Relaxed point defects in Ba3SnO5 (I4/mcm)

Each is one defect in a periodic cell, named by the atoms that it adds and removes. Nearby atoms may have rearranged, and its site needn't be the most stable one. Unless it was free, the lattice is the bulk crystal's, which may come from another functional.

One O vacancy (Ba24O39Sn8, charge +2), loosely relaxed in r2SCAN:
71
Lattice="-7.3191 -7.3191 0 7.3191 -7.3191 0 0 0 12.4074" pbc="T T T"
Ba 1.259 -9.636 0.02
Ba -2.319 -8.576 0.021
Ba 2.317 -6.061 0.021
Ba -1.26 -5.004 0.022
O 0 -7.319 0.491
O 1.1 -12.001 1.811
O -4.684 -8.414 1.808
O 4.678 -6.217 1.813
O -1.098 -2.636 1.81
O -1.279 -10.116 1.859
O 2.797 -8.599 1.859
O -2.8 -6.038 1.861
O 1.281 -4.52 1.859
Sn -0.032 -11.012 3.075
Sn 3.692 -7.352 3.075
Sn -3.694 -7.288 3.074
Ba 0 -7.319 3.119
Sn 0.032 -3.625 3.074
Ba -3.659 -10.977 3.235
Ba 3.659 -10.978 3.234
Ba 0 0.001 3.53
O 0.916 -9.798 4.287
O -2.479 -8.236 4.284
O 2.477 -6.405 4.287
O -0.914 -4.84 4.287
O -0.944 -12.166 4.363
O 4.848 -8.261 4.362
O -4.848 -6.378 4.364
O 0.943 -2.471 4.362
O -3.658 -3.66 5.845
O 3.658 -3.66 5.844
Ba 1.33 -12.254 6.214
Ba -1.321 -9.655 6.199
Ba -4.935 -8.648 6.212
Ba 2.336 -8.636 6.199
Ba -2.335 -6.005 6.2
Ba 4.933 -5.992 6.214
Ba 1.319 -4.984 6.2
Ba -1.329 -2.384 6.212
O 7.319 -7.317 6.341
O 0 -7.321 6.6
O -1.229 -11.883 8.081
O 1.236 -10.124 8.12
O -2.803 -8.556 8.118
O 4.566 -8.545 8.08
O -4.566 -6.093 8.083
O 2.802 -6.083 8.121
O -1.237 -4.518 8.119
O 1.223 -2.753 8.081
Ba -0.001 -0.002 9.105
Ba -3.66 -3.659 9.222
Ba 3.658 -3.658 9.223
Sn -0.01 -11.007 9.343
Sn -3.687 -7.31 9.342
Ba 0.001 -7.321 9.253
Sn 3.689 -7.329 9.343
Sn 0.009 -3.633 9.343
O 0.728 -12.326 10.595
O -0.863 -9.747 10.577
O 2.428 -8.182 10.575
O -5.004 -8.051 10.594
O 5.006 -6.589 10.596
O -2.426 -6.456 10.574
O 0.864 -4.892 10.575
O -0.732 -2.316 10.596
O -3.659 -10.978 11.891
O -3.66 -3.66 11.889
Ba -1.483 -12.182 12.36
Ba 4.862 -8.801 12.359
Ba -4.864 -5.837 12.358
Ba 1.483 -2.457 12.359

One Ba vacancy (Ba23O40Sn8, charge -2), loosely relaxed in r2SCAN:
71
Lattice="-7.3191 -7.3191 0 7.3191 -7.3191 0 0 0 12.4074" pbc="T T T"
Ba -1.302 -12.255 0.001
Ba -1.286 -4.948 0.016
Ba 1.366 -2.369 0.017
Ba 4.87 -8.673 0.102
Ba -5.013 -5.934 0.074
O -3.553 -3.746 0.164
O -4.809 -8.294 1.888
O 2.468 -8.182 1.922
O -2.352 -6.478 1.868
O 4.929 -6.342 1.935
O 0.967 -4.962 1.913
O -0.873 -2.513 1.862
O 0.825 -12.309 1.958
O -1.212 -9.84 2.037
Sn -0.024 -10.975 3.081
Ba 3.616 -10.919 3.148
Ba 0.053 -7.424 3.135
Sn -3.608 -7.33 3.093
Sn 3.676 -7.256 3.124
Sn 0.029 -3.727 3.099
Ba 0.004 -0.042 3.112
Ba -3.609 -10.957 3.308
O -4.559 -6.071 4.242
O 1.202 -9.996 4.255
O 4.601 -8.51 4.311
O -1.22 -4.591 4.319
O 1.217 -2.79 4.338
O -1.15 -11.839 4.439
O -2.783 -8.479 4.442
O 2.815 -6.066 4.411
O 0.02 -0.025 5.714
O 0.042 -7.335 5.769
O 3.654 -10.971 6.147
Ba 1.342 -12.297 6.165
Ba 2.371 -8.668 6.229
Ba -5.005 -8.643 6.241
Ba -2.356 -5.993 6.196
Ba 5.019 -6 6.223
Ba 1.323 -4.995 6.246
Ba -1.328 -2.366 6.177
O -3.656 -10.951 6.33
Ba -1.319 -9.654 6.271
O -0.831 -12.081 7.909
O 4.844 -8.256 7.984
O -4.884 -6.443 8.009
O -0.901 -4.91 8.045
O -2.413 -8.156 8.101
O 2.476 -6.364 8.099
O 0.878 -2.463 8.089
O 1.073 -9.769 8.227
Sn -0.001 -11.002 9.314
Sn -3.664 -7.253 9.304
Sn 3.738 -7.292 9.273
Sn -0.086 -3.661 9.302
Ba 0.06 -7.369 9.389
Ba -7.307 -7.315 9.485
Ba 3.605 -3.665 9.531
Ba 3.469 -10.854 9.839
O 4.814 -6.062 10.342
O -1.312 -10.075 10.402
O 1.071 -12.148 10.469
O -4.597 -8.466 10.527
O -1.268 -2.68 10.512
O 2.821 -8.353 10.616
O -2.841 -6.009 10.555
O 1.125 -4.548 10.554
O -0.146 -7.168 11.88
O -0.026 -0.061 12.084
O 3.638 -3.737 12.329
Ba -2.2 -8.642 12.386
Ba 2.207 -6.219 12.375

One Sn vacancy (Ba24O40Sn7, charge -4), relaxed in r2SCAN:
71
Lattice="-7.3191 -7.3191 0 7.3191 -7.3191 0 0 0 12.4074" pbc="T T T"
Ba 4.978 -8.637 0.027
Ba 2.342 -6.003 0.026
Ba -1.316 -4.975 0.044
Ba 1.317 -2.346 0.044
Ba -1.243 -12.221 0.058
Ba 1.243 -9.737 0.061
O 1.191 -12.169 1.74
O -1.184 -9.791 1.735
O -4.713 -8.372 1.824
O -2.603 -6.267 1.827
O 1.032 -4.696 1.795
O -1.033 -2.626 1.796
O 2.601 -8.378 1.861
O 4.719 -6.265 1.857
Ba 0.001 -14.032 3.104
Ba -3.052 -10.978 3.098
Ba 3.053 -10.979 3.106
Ba 0 -7.926 3.105
Sn -3.659 -7.32 3.071
Sn 3.66 -7.32 3.134
Sn 0.001 -3.661 3.102
O -2.602 -8.38 4.344
O -4.716 -6.263 4.348
O 4.712 -8.375 4.381
O 2.607 -6.264 4.378
O -1.033 -4.693 4.41
O 1.036 -2.628 4.408
O -1.191 -12.167 4.464
O 1.186 -9.794 4.47
Ba 1.244 -12.22 6.148
Ba -1.242 -9.738 6.146
Ba -4.978 -8.637 6.177
Ba -2.34 -6.004 6.178
Ba 1.316 -4.975 6.161
Ba -1.315 -2.346 6.16
Ba 2.373 -8.606 6.257
Ba 4.947 -6.034 6.257
O -3.661 -10.961 6.427
O -7.301 -7.32 6.418
O -0.017 -7.319 6.415
O -3.659 -3.679 6.418
O -1.07 -12.05 8.09
O 1.075 -9.906 8.095
O -2.573 -8.403 8.054
O -4.748 -6.234 8.058
O -1.066 -4.727 8.073
O 1.065 -2.593 8.072
O 4.761 -8.423 8.174
O 2.557 -6.22 8.172
Sn 0 -10.979 9.306
Sn -3.659 -7.32 9.258
Ba 0.001 -7.308 9.31
Ba -3.648 -3.66 9.309
Sn 0.001 -3.661 9.306
Ba 3.648 -3.66 9.304
Ba 0.001 -0.013 9.308
Sn 3.66 -7.32 9.353
O -4.759 -8.425 10.437
O -2.558 -6.22 10.439
O 1.071 -12.049 10.523
O -1.075 -9.906 10.517
O 1.069 -4.725 10.538
O -1.066 -2.595 10.539
O 2.575 -8.404 10.557
O 4.747 -6.233 10.554
O 3.662 -10.962 12.188
O 0.018 -7.319 12.185
O 7.302 -7.322 12.187
O 3.66 -3.679 12.198
Ba -2.373 -8.606 12.356
Ba -4.946 -6.034 12.355

One interstitial O atom (Ba24O41Sn8, charge -2), loosely relaxed in r2SCAN:
73
Lattice="-7.3191 -7.3191 0 7.3191 -7.3191 0 0 0 12.4074" pbc="T T T"
Ba 1.297 -9.632 0.01
O 3.602 -3.659 0.01
Ba 4.984 -8.658 0.093
Ba -5.031 -6.018 0.099
Ba -1.458 -5.195 0.296
O -0.019 -0.054 0.439
O -1.258 -10.239 1.703
O 4.536 -6.104 1.734
O -4.519 -8.374 1.815
O 1.094 -4.7 1.79
O 1.062 -11.954 1.925
O -1.602 -7.317 1.933
O 2.55 -8.336 1.976
O -3.399 -5.498 1.994
O -1.238 -2.79 1.957
Ba -3.708 -10.87 2.709
Sn -3.333 -7.227 2.979
Sn -0.146 -10.988 3.099
Ba -7.073 -7.342 3.099
Sn 3.692 -7.185 3.098
Sn 0.004 -3.752 3.11
Ba 3.484 -10.781 3.196
Ba 0.198 -7.381 3.572
O 1.079 -2.561 4.234
O 4.84 -8.216 4.291
O -1.099 -12.138 4.351
O 0.896 -9.922 4.381
O -2.565 -8.41 4.448
O -4.679 -6.543 4.374
O 2.665 -6.144 4.403
O -0.819 -4.866 4.479
O -3.643 -3.65 5.884
Ba 1.358 -12.354 6.057
Ba -4.899 -8.672 6.109
Ba -1.293 -2.371 6.091
Ba -2.374 -6.027 6.208
Ba 4.966 -6.017 6.201
Ba -1.325 -9.701 6.274
Ba 2.386 -8.682 6.265
O 0.054 -7.35 6.252
Ba 1.355 -4.953 6.321
O 0.032 -0.045 6.277
O 3.685 -3.689 6.663
O -0.801 -12.169 7.919
O 0.82 -2.585 7.909
O 4.809 -8.411 8.006
O -4.742 -6.281 7.994
O 2.534 -6.47 8.064
O 1.14 -9.855 8.167
O -2.473 -8.275 8.168
O -1.162 -4.835 8.236
Ba 0.044 -0.057 8.911
Ba 0.014 -7.326 9.214
Sn 0.078 -11.073 9.265
Sn 3.746 -7.384 9.288
Sn -3.712 -7.29 9.314
Sn -0.052 -3.633 9.314
Ba -3.644 -10.97 9.352
Ba -3.628 -3.687 9.651
O -4.863 -8.494 10.347
O 4.795 -6.154 10.379
O 1.267 -4.561 10.402
O 1.144 -12.088 10.54
O -1.159 -10.162 10.462
O 2.837 -8.457 10.624
O -1.048 -2.526 10.575
O -2.838 -6.224 10.686
O 0.098 -7.36 11.779
O 3.622 -10.872 12.17
Ba -2.31 -8.675 12.291
Ba 2.31 -6.02 12.292
Ba -1.286 -12.353 12.358
Ba 1.295 -2.341 12.384

One interstitial Ba atom (Ba25O40Sn8, charge +2), relaxed in r2SCAN:
73
Lattice="-7.3191 -7.3191 0 7.3191 -7.3191 0 0 0 12.4074" pbc="T T T"
Ba -1.252 -12.358 0.024
O 3.609 -3.723 0.046
Ba 4.982 -8.549 0.068
Ba -5 -6.053 0.099
Ba 1.217 -2.324 0.062
O -7.294 -7.331 0.587
O -1.143 -9.951 1.723
Ba -0.375 -7.397 1.691
O 4.465 -6.255 1.749
O -4.385 -8.544 1.809
O -2.697 -6.068 1.83
O 0.995 -4.93 1.798
O 1.268 -11.732 1.885
O 2.254 -8.334 1.918
O -1.191 -2.833 1.878
Ba 3.665 -3.722 2.777
Sn -0.012 -10.849 3.068
Sn -3.565 -7.319 3.092
Sn 3.474 -7.3 3.064
Sn -0.003 -3.826 3.082
Ba 3.654 -10.971 3.151
Ba 7.251 -7.359 3.167
O -1.091 -12.087 4.142
O 4.636 -8.387 4.212
O -4.854 -6.421 4.248
O 1.081 -2.634 4.205
O -2.338 -8.14 4.394
O 2.665 -6.14 4.438
O 0.852 -9.826 4.508
O -0.936 -4.843 4.479
Ba 0.282 -7.224 4.612
O -3.691 -3.72 5.807
Ba 1.214 -12.305 6.067
Ba -4.974 -8.572 6.089
Ba 4.948 -6.027 6.071
Ba -1.277 -2.379 6.075
O 7.268 -7.362 6.227
O -3.653 -10.909 6.44
Ba -1.414 -9.75 6.359
Ba 2.547 -8.853 6.422
Ba -2.49 -5.908 6.376
Ba 1.472 -4.748 6.413
O 0.011 -7.363 6.849
O -1.057 -12.13 7.966
O 4.745 -8.536 8.045
O -4.848 -6.221 7.99
O 2.887 -6.14 8.044
O 1.022 -2.511 7.977
O 1.258 -10.204 8.116
O -2.772 -8.403 8.117
O -1.276 -4.481 8.13
Ba 7.282 -7.338 8.979
Ba -3.633 -10.991 9.167
Sn 0.028 -11.173 9.276
Sn -3.864 -7.297 9.294
Sn 3.793 -7.34 9.281
Sn -0.041 -3.501 9.288
Ba 3.635 -10.987 9.434
Ba -0.078 -7.29 9.36
O -1.114 -10.075 10.408
O 1.058 -4.67 10.388
O -4.907 -8.384 10.546
O 2.615 -8.328 10.471
O 4.932 -6.374 10.543
O -2.783 -6.231 10.516
O 0.994 -12.235 10.601
O -0.964 -2.415 10.625
O -0.04 -7.343 11.881
O 3.659 -10.9 12.075
Ba -2.584 -8.851 12.074
Ba 1.395 -9.785 12.231
Ba 2.389 -5.959 12.179
Ba -1.46 -4.788 12.212

One interstitial Sn atom (Ba24O40Sn9, charge +4), loosely relaxed in r2SCAN:
73
Lattice="-7.3191 -7.3191 0 7.3191 -7.3191 0 0 0 12.4074" pbc="T T T"
Ba -1.292 -12.341 0.072
Ba 4.996 -8.602 0.07
Ba -5.027 -6.055 0.062
Ba 1.254 -2.32 0.061
O 3.643 -10.984 0.505
O 3.638 -3.671 0.516
Sn -0.034 -7.324 1.414
O 0.859 -11.889 1.809
O -0.707 -9.236 1.84
O -4.604 -8.205 1.816
O 1.879 -7.998 1.833
O -1.952 -6.657 1.82
O 4.556 -6.472 1.805
O 0.64 -5.41 1.826
O -0.886 -2.744 1.804
Ba 0.007 -0.01 2.949
Ba 3.626 -10.988 3.139
Sn -0.001 -10.678 3.066
Sn -3.382 -7.352 3.066
Sn 3.334 -7.313 3.062
Sn -0.051 -3.968 3.064
Ba 3.633 -3.671 3.151
O -1.275 -11.679 4.157
O 4.312 -8.59 4.173
O -4.394 -6.082 4.153
O 1.219 -2.977 4.17
Ba -0.017 -7.324 4.334
O 1.141 -9.868 4.427
O -2.557 -8.479 4.433
O 2.528 -6.149 4.409
O -1.207 -4.788 4.406
O 7.291 -7.333 5.501
Ba 1.266 -12.342 6.058
Ba -5.036 -8.62 6.051
Ba 4.998 -6.029 6.057
Ba -1.313 -2.32 6.054
Ba -1.411 -9.805 6.413
Ba 2.456 -8.73 6.415
Ba -2.492 -5.933 6.41
Ba 1.375 -4.852 6.407
O 3.631 -10.999 6.559
O -0.012 -7.326 6.577
O 3.639 -3.662 6.552
O -0.886 -12.251 7.93
O 4.915 -8.209 7.936
O -4.948 -6.482 7.915
O 0.851 -2.399 7.925
O 0.964 -9.851 8.215
O -2.537 -8.318 8.219
O 2.534 -6.341 8.189
O -1.008 -4.791 8.204
Ba 3.646 -10.982 9.162
Ba -0.011 -7.325 9.171
Ba 3.653 -3.673 9.169
Sn -0.02 -11.145 9.292
Sn -3.833 -7.325 9.285
Sn 3.805 -7.332 9.287
Sn -0.015 -3.509 9.283
Ba 7.306 -7.329 9.411
O 1.184 -12.096 10.509
O -4.784 -8.511 10.52
O -2.981 -6.086 10.539
O 4.754 -6.137 10.516
O 1.216 -4.378 10.532
O -1.195 -2.557 10.522
O -1.242 -10.298 10.563
O 2.936 -8.546 10.552
O -0.027 -7.33 11.898
Ba 1.475 -9.859 12.17
Ba -2.558 -8.833 12.163
Ba 2.513 -5.833 12.167
Ba -1.516 -4.789 12.164
O 7.306 -7.326 12.372

One interstitial Sn atom (Ba24O40Sn9, charge +2), loosely relaxed in r2SCAN:
73
Lattice="-7.3191 -7.3191 0 7.3191 -7.3191 0 0 0 12.4074" pbc="T T T"
Ba -1.274 -12.351 0.066
Ba 4.965 -8.58 0.083
Ba -5.022 -6.072 0.095
O 3.638 -3.736 0.095
Ba 1.194 -2.323 0.085
O -0.011 -0.022 0.555
Sn -0.359 -7.498 1.569
O -2.387 -6.603 1.582
O -1.038 -9.615 1.711
O 1.087 -11.766 1.841
O 2.596 -8.565 1.816
O 4.494 -6.231 1.826
O 1.102 -4.663 1.765
O -4.569 -8.533 1.924
O -1.3 -2.865 1.881
Ba 3.569 -3.747 2.868
Ba 0.001 -14.601 3.133
Sn -0.021 -10.702 3.052
Sn -3.465 -7.397 3.062
Sn 3.493 -7.356 3.072
Sn -0.061 -3.8 3.076
Ba 3.611 -10.929 3.283
O -1.156 -11.869 4.144
O -4.633 -6.221 4.109
O 4.64 -8.364 4.305
O 0.984 -2.663 4.297
O 2.602 -6.197 4.399
O -1.076 -4.846 4.395
O 0.992 -9.791 4.46
O -2.423 -8.249 4.478
Ba 0.184 -7.2 4.528
O 3.64 -10.991 5.948
Ba 4.95 -6.006 6.048
O -0.009 -14.621 6.136
Ba 1.26 -12.28 6.065
Ba -4.958 -8.577 6.077
Ba -1.277 -2.34 6.104
O -3.677 -10.937 6.376
Ba -1.4 -9.764 6.375
Ba -2.486 -5.908 6.387
Ba 1.436 -4.773 6.402
Ba 2.505 -8.767 6.455
O -0.029 -7.393 6.876
O -1.107 -12.117 7.995
O -4.832 -6.218 7.975
O 2.87 -6.149 8.029
O 1.124 -2.51 8.046
O 1.259 -10.239 8.119
O -2.849 -8.507 8.121
O 4.759 -8.496 8.097
O -1.181 -4.449 8.06
Ba 7.282 -7.33 9.063
Ba 3.69 -3.694 9.101
Sn 0.019 -11.179 9.291
Sn -3.862 -7.309 9.275
Sn 3.771 -7.311 9.31
Ba -3.638 -3.682 9.348
Sn 0.003 -3.515 9.3
Ba -0.06 -7.315 9.388
O -1.053 -10.023 10.437
O -2.655 -6.251 10.385
O 1.001 -4.753 10.436
O 2.527 -8.264 10.471
O 0.925 -12.328 10.587
O -4.948 -8.268 10.595
O 4.892 -6.347 10.585
O -0.949 -2.422 10.61
O -0.182 -7.418 12.043
O -3.68 -3.698 12.003
Ba -2.637 -8.841 12.061
Ba 1.425 -9.82 12.218
Ba -1.443 -4.823 12.203
Ba 2.385 -5.948 12.285

O in place of one Sn atom (Ba24O41Sn7, charge -2), loosely relaxed in r2SCAN:
72
Lattice="-7.3191 -7.3191 0 7.3191 -7.3191 0 0 0 12.4074" pbc="T T T"
Ba -1.317 -12.29 0.027
Ba 4.983 -8.635 0.04
Ba -4.978 -6 0.007
Ba 2.345 -5.994 0.034
Ba -1.312 -4.969 0.035
Ba 1.312 -2.352 0.058
O 0.944 -11.767 1.686
O -0.785 -10.019 1.678
O -4.694 -8.37 1.788
O -2.637 -6.28 1.759
O 4.695 -6.276 1.85
O 1.051 -4.705 1.807
O -1.058 -2.62 1.814
O 2.603 -8.381 1.851
O -0.286 -11.246 2.348
Sn -3.656 -7.318 3.055
Sn 3.649 -7.327 3.126
Sn -0.014 -3.678 3.092
Ba -0.131 -14.297 3.429
Ba -3.322 -11.107 3.43
Ba 3.284 -10.862 3.409
Ba 0.118 -7.691 3.416
O -2.565 -8.406 4.254
O 4.729 -8.393 4.344
O 2.576 -6.251 4.341
O -4.752 -6.234 4.255
O -1.059 -4.743 4.353
O 1.031 -2.624 4.366
O 1.201 -9.778 4.515
O -1.22 -12.198 4.566
O 3.623 -3.641 6.031
O 0.017 -0.035 6.038
Ba 1.225 -12.213 6.124
Ba -1.234 -9.755 6.123
O -0.02 -7.302 6.086
O -3.638 -3.682 6.063
Ba -4.973 -8.628 6.172
Ba -2.356 -6.018 6.183
Ba 1.297 -4.966 6.179
Ba -1.308 -2.363 6.176
Ba 2.369 -8.608 6.302
Ba 4.928 -6.055 6.311
O -2.604 -8.422 8.04
O -4.751 -6.239 8.047
O -1.092 -12.056 8.102
O 1.083 -9.922 8.105
O -1.073 -4.715 8.073
O 1.1 -2.568 8.098
O 4.781 -8.431 8.156
O 2.566 -6.189 8.153
Sn -0.007 -10.988 9.317
Sn -3.663 -7.32 9.261
Sn 3.679 -7.303 9.312
Sn 0.008 -3.649 9.306
Ba -3.667 -10.962 9.468
Ba -7.306 -7.327 9.492
Ba -0.004 -7.303 9.462
Ba -3.646 -3.663 9.452
O 1.063 -12.068 10.536
O -1.078 -9.895 10.524
O 2.59 -8.373 10.515
O -2.581 -6.256 10.496
O 4.75 -6.244 10.545
O 1.069 -4.723 10.541
O -1.049 -2.581 10.549
O -4.71 -8.351 10.555
O -3.646 -10.966 12.118
O -7.309 -7.309 12.147
O -0.011 -7.317 12.109
O -3.661 -3.671 12.092
Ba 1.342 -9.637 12.376
Ba -2.342 -8.632 12.406

Ba in place of one O atom (Ba25O39Sn8, charge +2), loosely relaxed in r2SCAN:
72
Lattice="-7.3191 -7.3191 0 7.3191 -7.3191 0 0 0 12.4074" pbc="T T T"
Ba -1.564 -12.06 0.231
Ba 4.748 -8.855 0.251
Ba -4.723 -5.824 0.317
Ba 1.503 -2.631 0.255
O -3.562 -3.747 0.566
O -0.251 -0.662 0.95
O -1.121 -9.807 1.836
O 2.475 -8.293 1.825
O -2.427 -6.414 1.82
O 1.096 -4.804 1.917
O 0.921 -12.014 1.953
O -4.487 -8.584 1.961
O 4.431 -5.982 1.987
Ba 0.043 -7.229 2.948
Sn -0.239 -3.678 3.029
Sn -3.446 -7.43 3.138
Sn 3.555 -7.304 3.124
Sn -0.111 -10.841 3.153
Ba 3.525 -11.033 3.272
Ba -7.212 -7.215 3.278
Ba 3.475 -3.72 3.391
O 4.709 -8.529 4.101
O -4.593 -6.279 4.242
O -1.111 -11.915 4.435
O 1.079 -9.851 4.355
O -0.913 -5.01 4.426
O 1.035 -2.821 4.359
O -2.448 -8.407 4.499
O 2.533 -6.417 4.534
O -0.03 -0.041 5.853
Ba -1.393 -2.515 5.974
Ba 1.374 -12.223 6.053
Ba -4.875 -8.768 6.072
Ba 4.81 -5.947 6.141
O 3.625 -3.709 6.107
O -3.669 -3.709 6.221
Ba 2.281 -8.604 6.309
Ba -2.296 -6.127 6.276
Ba 1.211 -5.009 6.292
Ba -1.288 -9.715 6.404
O -0.009 -7.409 6.782
O 4.737 -8.439 7.981
O 1.171 -10.266 8.063
O -4.88 -6.233 8.071
O -1.161 -4.522 8.084
O 1.113 -2.562 8.081
Ba -0.064 -0.118 8.145
O -1.122 -12.189 8.17
O -2.889 -8.521 8.167
O 2.765 -6.191 8.23
Ba -3.655 -3.691 8.975
Ba 3.616 -3.69 9.308
Sn -0.034 -3.538 9.346
Sn 0.037 -11.154 9.384
Sn 3.796 -7.404 9.372
Sn -3.849 -7.303 9.357
Ba 0.015 -7.329 9.389
O -0.937 -9.861 10.483
O 2.666 -8.542 10.505
O -2.683 -6.203 10.498
O 0.963 -4.724 10.538
O -1.01 -2.409 10.627
O -4.902 -8.215 10.742
O 4.866 -6.497 10.749
O 0.986 -12.125 10.817
Ba 0.033 -14.579 11.215
O -3.623 -10.97 11.982
Ba -2.368 -8.561 12.301
Ba 1.219 -9.672 12.401
O 0.015 -7.337 12.353
Ba 2.344 -6.094 12.361
Ba -1.21 -5.049 12.351

Ba in place of one O atom (Ba25O39Sn8, charge +4), loosely relaxed in r2SCAN:
72
Lattice="-7.3191 -7.3191 0 7.3191 -7.3191 0 0 0 12.4074" pbc="T T T"
Ba -1.629 -11.931 0.093
Ba 4.613 -8.949 0.093
Ba -4.614 -5.69 0.094
Ba 1.628 -2.706 0.093
O 0 -7.319 0.201
O 0.877 -12.176 1.754
O -4.851 -8.2 1.753
O 4.854 -6.442 1.75
O -0.876 -2.462 1.753
O -1.105 -9.873 1.858
O 2.554 -8.426 1.859
O -2.554 -6.212 1.859
O 1.105 -4.765 1.858
Ba 0.001 -7.318 2.907
Sn -0.021 -10.997 3.059
Sn -3.676 -7.299 3.059
Sn 3.678 -7.34 3.058
Sn 0.02 -3.641 3.059
Ba -3.66 -3.661 3.519
Ba 3.659 -3.659 3.52
Ba 0 0 3.453
O -1.11 -12.032 4.316
O 1.071 -9.958 4.319
O -2.635 -8.39 4.318
O 4.714 -8.427 4.315
O -4.713 -6.213 4.317
O 2.638 -6.248 4.317
O -1.073 -4.681 4.317
O 1.109 -2.607 4.317
O -3.66 -3.66 6.07
O 3.659 -3.659 6.071
O -0.001 0 6.117
Ba 1.306 -12.213 6.162
Ba -4.893 -8.624 6.162
Ba 4.892 -6.014 6.162
Ba -1.306 -2.427 6.161
Ba -1.292 -9.641 6.26
Ba 2.322 -8.609 6.26
Ba -2.321 -6.029 6.26
Ba 1.293 -4.997 6.26
O 0 -7.319 6.618
O -1.166 -12.059 8.095
O 1.179 -10.184 8.148
O -2.865 -8.498 8.148
O 4.741 -8.484 8.095
O -4.741 -6.153 8.096
O 2.862 -6.141 8.149
O -1.179 -4.455 8.147
O 1.165 -2.579 8.095
Ba 0 0.001 8.641
Ba -3.66 -3.66 9.075
Ba 3.659 -3.659 9.073
Ba 0.001 -7.319 9.307
Sn -0.019 -11.125 9.385
Sn -3.806 -7.3 9.385
Sn 3.806 -7.338 9.385
Sn 0.018 -3.512 9.385
O -0.896 -9.809 10.544
O 2.492 -8.217 10.546
O -2.491 -6.423 10.545
O 0.897 -4.826 10.545
O 0.637 -12.404 10.749
O -5.087 -7.956 10.748
O 5.086 -6.68 10.748
O -0.639 -2.232 10.747
O -3.659 -10.977 11.77
O -3.66 -3.661 11.771
Ba 7.318 -7.319 11.937
Ba 1.166 -9.644 12.344
Ba -2.325 -8.486 12.345
Ba 2.324 -6.152 12.344
Ba -1.167 -4.995 12.344

Sn in place of one O atom (Ba24O39Sn9, charge +4), loosely relaxed in r2SCAN:
72
Lattice="-7.3191 -7.3191 0 7.3191 -7.3191 0 0 0 12.4074" pbc="T T T"
O 3.64 -10.971 0.035
Ba 1.319 -9.685 0.043
Ba 5.03 -8.609 0.042
O 0.051 -7.321 0.107
Ba 2.428 -5.871 0.056
O 0.021 -0.075 0.084
O 4.604 -6.335 1.729
O 0.904 -12.167 1.756
O -1.462 -10.174 1.826
O -2.694 -6.392 1.801
O -1.031 -2.637 1.833
O -4.808 -8.55 1.939
O 1.177 -4.665 1.99
O 2.495 -8.526 2.49
Ba -0.23 -6.973 2.719
Ba -7.252 -7.342 2.781
Ba -3.413 -3.944 2.768
Sn -0.203 -11.112 2.969
Sn -3.721 -7.441 3.121
Sn 0.069 -3.544 3.155
Sn 3.868 -7.25 3.279
Ba 3.603 -3.659 3.34
Sn 1.514 -9.37 4.077
O -1.099 -4.732 4.218
O 5.272 -8.119 4.285
O -4.625 -6.188 4.329
O -2.6 -8.394 4.403
O -1.037 -12.061 4.457
O 2.894 -6.124 4.511
O 1.05 -2.56 4.513
O 2.938 -10.208 5.124
O 0.529 -8.028 5.131
Ba -2.278 -6.09 6.1
Ba 1.246 -12.453 6.205
Ba 1.427 -4.893 6.218
O 3.605 -3.627 6.161
Ba -1.218 -2.191 6.245
Ba -1.461 -9.813 6.266
Ba -4.946 -8.595 6.326
Ba 4.998 -6.04 6.35
O -7.24 -7.328 6.735
Ba 2.305 -8.492 6.952
O 0.861 -10.236 7.821
O -4.317 -5.91 7.916
O -1.103 -4.738 7.896
O -2.442 -8.253 8.043
O 1.105 -2.733 8.088
O 4.692 -8.375 8.16
O 2.614 -6.125 8.245
O -1.414 -12.095 8.434
Sn -3.577 -7.168 9.228
Sn -0.058 -11.033 9.347
Sn -0.082 -3.757 9.254
Ba 3.541 -3.599 9.329
Sn 3.675 -7.274 9.44
Ba -0.048 -0.086 9.395
Ba -3.667 -3.677 9.677
Ba -0.041 -7.314 9.827
O 2.424 -8.52 10.319
O -4.794 -8.214 10.351
O 1.129 -12.076 10.498
O -1.134 -2.654 10.496
O -2.539 -6.219 10.588
O 0.863 -4.831 10.591
O -0.826 -9.793 10.65
O 4.709 -6.487 10.839
O 3.602 -3.634 11.946
Ba -1.32 -12.268 12.328
Ba 1.293 -2.382 12.294
Ba -2.464 -8.703 12.376
Ba -4.997 -6.097 12.352
Ba -1.295 -4.92 12.393
